Relaxed point defects in RhPSe (P213)

Each is one defect in a periodic cell, named by the atoms that it adds and removes. Nearby atoms may have rearranged, and its site needn't be the most stable one. Unless it was free, the lattice is the bulk crystal's, which may come from another functional.

One interstitial H atom (HP16Rh16Se16, charge +1), loosely relaxed in r2SCAN+rVV10:
49
Lattice="5.8094 -5.8094 -5.8094 5.8094 5.8094 -5.8094 5.8094 -5.8094 5.8094" pbc="T T T"
Se 12.271 -0.671 -9.358
Rh 8.777 0.086 -8.771
Rh 11.683 -2.977 -8.617
Se 9.37 -2.217 -8.022
P 10.941 0.672 -8.021
Se 8.023 -5.119 -6.46
Se 13.835 -5.122 -6.457
P 12.277 -2.223 -6.461
P 6.455 -2.243 -6.444
Se 8.04 0.683 -6.447
P 6.457 3.576 -6.446
Rh 11.535 -0.076 -5.868
Rh 8.622 -2.813 -5.71
Rh 8.623 2.986 -5.71
Se 10.946 -3.565 -5.15
P 15.17 -6.465 -5.126
P 9.368 -0.66 -5.123
Se 5.119 2.236 -5.118
Se 12.286 -6.504 -3.569
P 13.86 -3.559 -3.551
P 7.998 -3.516 -3.557
Se 12.274 -0.672 -3.551
Se 6.458 -0.669 -3.549
P 8.038 2.245 -3.549
H 9.884 -4.63 -3.251
Rh 8.767 -5.716 -2.991
Rh 2.962 0.087 -2.96
Rh 8.77 0.088 -2.963
Rh 11.68 -8.793 -2.801
Rh 5.853 -2.979 -2.804
Rh 11.695 -2.973 -2.803
Se 9.37 -8.035 -2.22
P 11.07 -5.153 -2.179
Se 3.559 -2.219 -2.214
Se 9.365 -2.214 -2.205
P 5.129 0.674 -2.221
P 10.94 0.665 -2.217
Se 8.034 -5.117 -0.639
P 6.446 -2.234 -0.639
Rh 5.715 -0.073 -0.062
Rh 11.531 -0.077 -0.057
Rh 11.529 -5.893 -0.037
Rh 8.625 -8.622 0.099
Rh 8.617 -2.812 0.107
P 3.542 -0.676 0.648
Se 10.928 -9.392 0.686
P 9.356 -6.471 0.692
Se 5.124 -3.582 0.691
P 8.042 -3.564 2.267

One interstitial H atom (HP16Rh16Se16, charge -1), loosely relaxed in r2SCAN+rVV10:
49
Lattice="5.8094 -5.8094 -5.8094 5.8094 5.8094 -5.8094 5.8094 -5.8094 5.8094" pbc="T T T"
Se 12.301 -0.729 -9.374
Se 9.389 -2.22 -8.077
Se 13.853 -5.129 -6.484
P 12.263 -2.244 -6.474
Se 8.048 0.685 -6.483
Rh 11.539 -0.083 -5.895
Rh 8.657 -2.786 -5.77
Rh 14.433 -2.817 -5.746
P 9.375 -0.664 -5.15
Se 10.927 -3.584 -5.14
H 7.086 -4.527 -4.528
P 7.909 -3.715 -3.72
Se 12.291 -6.486 -3.576
P 13.848 -3.566 -3.575
Se 6.486 -0.693 -3.578
Se 12.286 -0.679 -3.577
P 8.053 2.235 -3.572
Rh 8.822 -5.766 -2.972
Rh 14.604 -5.725 -2.995
Rh 8.792 0.083 -2.99
Rh 5.856 -2.961 -2.801
Rh 11.682 -2.981 -2.823
Rh 5.877 2.811 -2.83
P 5.156 -5.145 -2.251
P 5.15 0.65 -2.252
Se 9.394 -8.053 -2.234
P 10.956 -5.145 -2.246
Se 3.547 -2.221 -2.243
Se 9.39 -2.216 -2.239
P 10.956 0.659 -2.241
P 12.277 -8.054 -0.664
Se 8.044 -5.117 -0.694
P 6.475 -2.236 -0.673
P 12.27 -2.229 -0.671
Se 2.251 0.696 -0.729
Rh 11.542 -5.891 -0.089
Rh 5.736 -0.085 -0.089
Rh 11.546 -0.079 -0.082
Rh 2.819 -2.814 0.074
Rh 8.644 -2.811 0.065
P 9.367 -6.468 0.641
Se 10.893 -9.376 0.67
Se 5.139 -3.58 0.66
Se 10.948 -3.583 0.657
P 3.561 -0.656 0.653
P 9.383 -0.663 0.651
P 8.056 -3.565 2.222
Rh 8.793 -5.733 2.807
Rh 5.882 -2.992 2.979

One interstitial H atom (HP16Rh16Se16, atomic moments summing to 0.7 μB), loosely relaxed in r2SCAN+rVV10:
49
Lattice="5.8094 -5.8094 -5.8094 5.8094 5.8094 -5.8094 5.8094 -5.8094 5.8094" pbc="T T T"
Se 12.289 -0.717 -9.361
Se 9.386 -2.219 -8.068
P 10.951 0.663 -8.051
Se 13.853 -5.132 -6.483
P 12.266 -2.242 -6.479
Se 8.042 0.681 -6.483
Rh 11.537 -0.084 -5.895
Rh 8.653 -2.802 -5.77
Rh 14.433 -2.822 -5.744
P 9.373 -0.666 -5.156
Se 10.938 -3.584 -5.149
H 7.051 -4.495 -4.582
P 7.969 -3.665 -3.658
Se 12.29 -6.489 -3.581
P 13.856 -3.563 -3.572
Se 6.482 -0.69 -3.579
Se 12.288 -0.68 -3.577
P 8.05 2.233 -3.576
Rh 8.807 -5.761 -2.979
Rh 14.597 -5.723 -2.995
Rh 8.79 0.074 -2.99
Rh 5.851 -2.973 -2.811
Rh 11.679 -2.984 -2.83
Rh 5.875 2.812 -2.832
P 5.151 0.652 -2.253
Se 9.387 -8.05 -2.239
P 10.956 -5.15 -2.25
Se 3.556 -2.221 -2.241
Se 9.384 -2.219 -2.243
P 12.28 -8.044 -0.677
Se 8.043 -5.128 -0.685
P 6.468 -2.241 -0.672
P 12.275 -2.235 -0.669
Se 2.262 0.679 -0.713
Rh 11.54 -5.891 -0.091
Rh 5.734 -0.088 -0.089
Rh 11.558 -0.067 -0.07
Rh 2.823 -2.823 0.073
Rh 8.64 -2.819 0.062
P 9.37 -6.473 0.645
Se 10.906 -9.366 0.66
Se 5.137 -3.586 0.66
Se 10.946 -3.584 0.656
P 3.569 -0.671 0.657
P 9.377 -0.662 0.654
P 8.059 -3.565 2.23
Rh 8.791 -5.731 2.806
Rh 5.882 -2.99 2.976
P 5.153 -5.148 3.567
